Relaxed structures: Fm-3m RbBr(110) on Pnma CaZrO3(001)

3 cells of RbBr(110) on 2 of CaZrO3(001), with [1-1-2] along [010]; the film is strained by −2.9% and −4.8% in the plane and +3.0% along its normal. The learned potential PET-MAD placed the film on the substrate, for up to three pairs of terminations. DFT then relaxed up to 6 Å on each side of the interface, with the rest of the substrate held and the rest of the film rigid, and the same atoms of each slab alone.

The interface (24 Br, 28 Ca, 84 O, 24 Rb and 28 Zr atoms), relaxed in r2SCAN+rVV10:
188
Lattice="0 7.9986 0 -11.5311 0 0 0 0 51.84" pbc="T T F"
O -9.502 0.068 6.804
O -3.737 0.068 6.804
O -9.501 3.935 6.806
O -3.736 3.935 6.806
O -5.988 6.001 6.995
O -0.222 6.001 6.995
Ca -8.358 6.002 7.313
Ca -2.593 6.002 7.313
Ca -8.416 2.001 7.527
Ca -2.65 2.001 7.527
O -6.036 2.001 7.593
O -0.271 2.001 7.593
Zr -11.254 4.067 7.632
Zr -5.488 4.067 7.632
Zr -11.253 7.933 7.632
Zr -5.488 7.933 7.632
O -7.439 4.366 8.735
O -1.674 4.366 8.735
O -7.438 7.634 8.735
O -1.673 7.634 8.735
O -10.501 4.343 9.438
O -4.735 4.343 9.438
O -10.501 7.654 9.437
O -4.735 7.654 9.437
O -8.932 2 9.759
O -3.167 2 9.759
Ca -6.085 5.999 10.349
Ca -0.319 5.999 10.349
Zr -8.607 0.001 10.366
Zr -2.842 0.001 10.366
Zr -8.607 3.998 10.366
Zr -2.842 3.998 10.366
Ca -11.206 2 10.524
Ca -5.441 2 10.524
O -8.41 5.999 10.979
O -2.644 5.999 10.979
O -6.944 0.486 11.521
O -1.178 0.486 11.521
O -6.945 3.514 11.522
O -1.179 3.514 11.522
O -9.799 0.454 12.086
O -4.034 0.454 12.086
O -9.799 3.545 12.086
O -4.034 3.545 12.086
O -11.292 5.999 12.585
O -5.527 5.999 12.585
Ca -8.346 2 13.107
Ca -2.581 2 13.107
Zr -5.766 0 13.182
Zr 0 0 13.182
Zr -5.766 3.999 13.182
Zr 0 3.999 13.182
Ca -8.95 5.999 13.257
Ca -3.185 5.999 13.257
O -6.004 2 13.78
O -0.239 2 13.78
O -7.497 4.454 14.279
O -1.732 4.454 14.279
O -7.497 7.544 14.279
O -1.732 7.544 14.279
O -10.38 4.454 14.872
O -4.615 4.454 14.872
O -10.38 7.544 14.872
O -4.615 7.544 14.872
O -8.887 2 15.371
O -3.122 2 15.371
Ca -6.067 5.999 15.893
Ca -0.302 5.999 15.893
Zr -8.648 0 15.968
Zr -2.883 0 15.968
Ca -11.229 2 16.043
Ca -5.464 2 16.043
Zr -8.648 3.999 15.968
Zr -2.883 3.999 15.968
O -8.409 5.999 16.566
O -2.644 5.999 16.566
O -6.916 0.454 17.065
O -1.151 0.454 17.065
O -6.916 3.545 17.065
O -1.151 3.545 17.065
O -9.799 0.454 17.658
O -4.034 0.454 17.658
O -9.799 3.545 17.658
O -4.034 3.545 17.658
O -11.292 5.999 18.157
O -5.527 5.999 18.157
Ca -8.346 2 18.679
Ca -2.581 2 18.679
Zr -5.766 0 18.754
Zr 0 0 18.754
Zr -5.766 3.999 18.754
Zr 0 3.999 18.754
Ca -8.95 5.999 18.829
Ca -3.185 5.999 18.829
O -6.004 2 19.352
O -0.239 2 19.352
O -7.497 4.454 19.851
O -1.732 4.454 19.851
O -7.497 7.544 19.851
O -1.732 7.544 19.851
O -10.38 4.45 20.446
O -4.57 4.504 20.414
O -10.353 7.517 20.438
O -4.591 7.542 20.432
O -8.896 2.004 20.943
O -3.093 1.988 20.959
Zr -8.683 3.992 21.547
Ca -6.052 6.033 21.468
Ca -0.274 5.977 21.504
Zr -2.895 7.981 21.548
Zr -8.66 0.02 21.575
Ca -5.412 1.936 21.574
Ca -11.201 2.043 21.572
Zr -2.891 4.003 21.557
O -8.373 5.997 22.133
O -2.57 5.994 22.197
O -6.828 3.564 22.443
O -6.783 0.333 22.53
O -1.039 0.422 22.491
O -1.034 3.624 22.562
O -4.106 3.532 23.126
O -4.044 0.277 23.238
O -9.819 0.456 23.215
O -9.793 3.721 23.29
O -5.481 5.954 24.026
O -11.361 6.035 24.087
Zr -0.187 0.11 24.223
Zr -5.983 3.923 24.156
Ca -8.936 5.849 24.302
Zr -6.029 0.003 24.356
Zr -0.291 3.953 24.389
Ca -3.201 1.957 24.51
Ca -3.078 6.163 24.458
Ca -8.878 2.083 24.774
O -5.567 1.997 24.899
O -11.256 2.025 25.003
O -7.796 7.748 25.124
O -1.869 0.07 25.219
O -2.081 4.004 25.182
O -7.617 4.184 25.204
Br -4.582 7.255 26.997
Br -10.952 4.694 27.21
Rb -1.256 1.817 27.439
Rb -5.699 4.113 27.607
Rb -8.58 6.858 27.603
Br -7.951 1.902 27.783
Rb -1.735 5.829 29.727
Br -3.458 3.022 29.91
Br -11.205 0.328 30.029
Rb -5.618 0.502 30.027
Rb -9.539 3.197 30.16
Br -7.284 5.638 30.241
Br -7.429 1.749 32.571
Rb -1.663 1.749 32.571
Br -11.273 4.415 32.571
Rb -5.507 4.415 32.571
Rb -9.351 7.081 32.571
Br -3.585 7.081 32.571
Br -11.273 0.416 35.069
Rb -5.507 0.416 35.069
Rb -9.351 3.082 35.069
Br -3.585 3.082 35.069
Br -7.429 5.748 35.069
Rb -1.663 5.748 35.069
Br -7.429 1.749 37.566
Rb -1.663 1.749 37.566
Br -11.273 4.415 37.566
Rb -5.507 4.415 37.566
Rb -9.351 7.081 37.566
Br -3.585 7.081 37.566
Br -11.273 0.416 40.063
Rb -5.507 0.416 40.063
Rb -9.351 3.082 40.063
Br -3.585 3.082 40.063
Br -7.429 5.748 40.063
Rb -1.663 5.748 40.063
Br -7.428 1.764 42.594
Rb -1.654 1.753 42.588
Br -11.271 4.43 42.594
Rb -5.497 4.419 42.588
Rb -9.341 7.086 42.588
Br -3.584 7.096 42.594
Br -11.264 0.413 45.025
Rb -5.514 0.423 45.014
Rb -9.358 3.089 45.014
Br -3.576 3.08 45.025
Br -7.42 5.746 45.025
Rb -1.67 5.755 45.014

The strained slab of Fm-3m RbBr(110) alone (24 Br and 24 Rb atoms), relaxed in r2SCAN+rVV10:
48
Lattice="0 7.9986 0 -11.5311 0 0 0 0 30.72" pbc="T T F"
Br -11.249 4.394 6.649
Br -3.545 7.059 6.643
Br -7.397 1.718 6.662
Rb -1.69 1.77 6.681
Rb -5.53 4.431 6.666
Rb -9.4 7.106 6.668
Br -11.297 0.427 9.1
Rb -5.481 0.388 9.089
Rb -9.341 3.066 9.083
Br -3.608 3.09 9.099
Rb -1.649 5.731 9.084
Br -7.457 5.759 9.076
Br -7.439 1.739 11.623
Rb -1.673 1.739 11.623
Br -11.282 4.405 11.623
Rb -5.517 4.405 11.623
Rb -9.36 7.071 11.623
Br -3.595 7.071 11.623
Br -11.282 0.406 14.12
Rb -5.517 0.406 14.12
Rb -9.36 3.072 14.12
Br -3.595 3.072 14.12
Br -7.439 5.738 14.12
Rb -1.673 5.738 14.12
Br -7.439 1.739 16.617
Rb -1.673 1.739 16.617
Br -11.282 4.405 16.617
Rb -5.517 4.405 16.617
Rb -9.36 7.071 16.617
Br -3.595 7.071 16.617
Br -11.282 0.406 19.115
Rb -5.517 0.406 19.115
Rb -9.36 3.072 19.115
Br -3.595 3.072 19.115
Br -7.439 5.738 19.115
Rb -1.673 5.738 19.115
Rb -1.663 1.743 21.64
Br -7.437 1.754 21.646
Br -11.281 4.42 21.646
Rb -5.507 4.409 21.64
Rb -9.351 7.075 21.64
Br -3.594 7.086 21.646
Br -11.273 0.403 24.077
Rb -5.524 0.413 24.065
Rb -9.367 3.079 24.065
Br -3.586 3.07 24.077
Br -7.429 5.736 24.077
Rb -1.68 5.745 24.065
